Relaxed structures from a DFT study of the aqueous cleavage of the Si-Ge bond of Si(GeH3)(OH)2-GeH3 (a cluster model of SiGe) by water (helped by ethylenediamine); 3 further explicit waters

They can include metastable forms and fragments. Learned potentials proposed many of the starting structures.

The reactants' complex (2 C, 2 Ge, 24 H, 2 N, 6 O and 1 Si atoms, singlet), relaxed in B3LYP-D4 in a continuum of water:
37
pbc="F F F"
O -0.248 0.945 1.484
Si 0.229 1.533 -0.006
O 0.2 0.391 -1.143
Ge -1.328 3.3 -0.48
Ge 2.474 2.369 0.249
O -3.723 -0.714 -1.038
N -0.478 -2.005 -0.121
C 0.67 -2.793 0.413
C 1.718 -1.941 1.112
N 1.18 -1.181 2.251
O -1.838 0.335 -2.81
O 2.417 -0.352 -2.416
O -2.473 -0.602 1.489
H 1.596 -0.05 -1.932
H -0.173 -1.097 -0.6
H -1.226 4.48 0.516
H -1.104 3.893 -1.892
H -2.794 2.803 -0.435
H 3.104 2.807 -1.097
H 2.573 3.59 1.197
H 3.413 1.283 0.835
H -3.066 -0.324 -1.66
H -3.312 -0.636 -0.152
H 0.292 0.138 1.824
H -1.01 -2.559 -0.8
H 1.141 -3.306 -0.436
H 0.262 -3.556 1.092
H 2.524 -2.63 1.418
H 2.158 -1.229 0.398
H 1.953 -0.759 2.77
H 0.708 -1.807 2.91
H -1.148 -1.726 0.617
H -1.042 0.391 -2.199
H -2.046 1.254 -3.035
H 3.062 0.353 -2.263
H -1.771 0.089 1.584
H -2.894 -0.684 2.357

The products' complex (2 C, 2 Ge, 24 H, 2 N, 6 O and 1 Si atoms, singlet), relaxed in B3LYP-D4 in a continuum of water:
37
pbc="F F F"
O 1.649 -1.527 -1.705
Si 0.67 -1.374 -0.379
O 1.734 -1.154 0.863
Ge -0.502 -3.446 -0.062
Ge 1.869 2.346 -2.29
O 0.239 -1.366 -4.053
N 0.395 -0.299 3.055
C 0.334 1.134 3.371
C -0.505 1.932 2.387
N 0.065 1.961 1.01
O -2.798 -0.573 0.693
O -1.511 0.315 -2.807
O -0.4 -0.181 -0.469
H 1.727 1.292 -3.398
H 1.273 -0.813 1.701
H -1.478 -3.769 -1.222
H -1.372 -3.439 1.223
H 0.425 -4.683 0.065
H 2.522 1.716 -1.049
H 0.482 2.894 -1.913
H 2.75 3.505 -2.796
H -0.207 -2.199 -4.265
H -0.473 -0.774 -3.697
H 1.19 -1.52 -2.581
H 0.871 -0.791 3.814
H -0.097 1.321 4.371
H 1.362 1.533 3.385
H -0.576 2.969 2.742
H -1.522 1.524 2.309
H 1.074 2.15 1.024
H -0.364 2.716 0.462
H -1.904 -0.449 0.271
H -0.55 -0.691 3.017
H -1.12 0.144 -1.895
H -2.418 -0.02 -2.76
H -0.102 1.053 0.442
H -2.736 -1.434 1.132

An intermediate (2 C, 2 Ge, 24 H, 2 N, 6 O and 1 Si atoms, singlet), relaxed in B3LYP-D4 in a continuum of water:
37
pbc="F F F"
O -2.154 -1.279 1.104
Si -1.366 0.316 1.231
O -1.158 0.408 -0.437
Ge -3.357 1.31 2.193
Ge -0.064 2.497 1.661
O -0.667 -3.441 0.497
N 0.506 2.104 -1.786
C 1.857 1.535 -1.9
C 1.836 0.083 -2.36
N 1.25 -0.825 -1.339
O 2.405 -0.623 1.267
O 0.75 -3.589 -1.823
O -0.172 -0.406 2.222
H 0.168 -3.589 -1.021
H -0.623 1.162 -0.833
H -4.708 0.669 1.759
H -3.339 1.207 3.743
H -3.495 2.827 1.895
H -0.121 2.989 3.154
H -0.552 3.786 0.905
H 1.482 2.546 1.383
H -1.242 -2.649 0.69
H -1.197 -4.21 0.752
H -2.953 -1.271 0.558
H 0.56 3.047 -1.398
H 2.344 1.601 -0.915
H 2.488 2.095 -2.613
H 2.861 -0.259 -2.56
H 1.25 -0.028 -3.284
H 1.195 -1.814 -1.664
H 0.283 -0.542 -1.084
H 0.09 2.204 -2.716
H 1.512 -0.514 1.678
H 2.746 -1.454 1.63
H 0.153 -3.749 -2.57
H 1.796 -0.808 -0.449
H -0.364 -1.335 2.43

An intermediate (2 C, 2 Ge, 24 H, 2 N, 6 O and 1 Si atoms, singlet), relaxed in B3LYP-D4 in a continuum of water:
37
pbc="F F F"
O 1.836 -1.395 0.02
Si 0.619 -1.806 -1.042
O 0.756 -3.466 -1.062
Ge 1.087 -0.886 -3.201
Ge 2.957 1.701 -0.393
O -2.937 2.107 -0.935
N 0.664 -0.73 2.549
C 0.436 0.733 2.74
C -0.783 1.265 2.008
N -0.673 1.217 0.531
O -1.7 -2.085 1.841
O -2.621 -0.302 -2.183
O -0.808 -1.296 -0.528
H 2.28 -0.506 -0.135
H 0.031 -3.954 -1.481
H 0.135 -1.461 -4.279
H 2.528 -1.151 -3.693
H 0.883 0.647 -3.211
H 3.677 2.625 0.697
H 1.633 2.614 -0.453
H 3.641 2.411 -1.651
H -2.769 2.83 -1.558
H -2.872 1.277 -1.476
H 1.15 -0.947 1.648
H 1.254 -1.103 3.301
H 0.285 0.905 3.814
H 1.351 1.256 2.429
H -0.917 2.314 2.305
H -1.688 0.712 2.293
H 0.193 1.675 0.196
H -1.48 1.702 0.078
H -1.679 -3.052 1.893
H -0.231 -1.277 2.53
H -1.924 -0.713 -1.588
H -2.196 -0.227 -3.05
H -0.696 0.227 0.145
H -1.422 -1.862 0.902
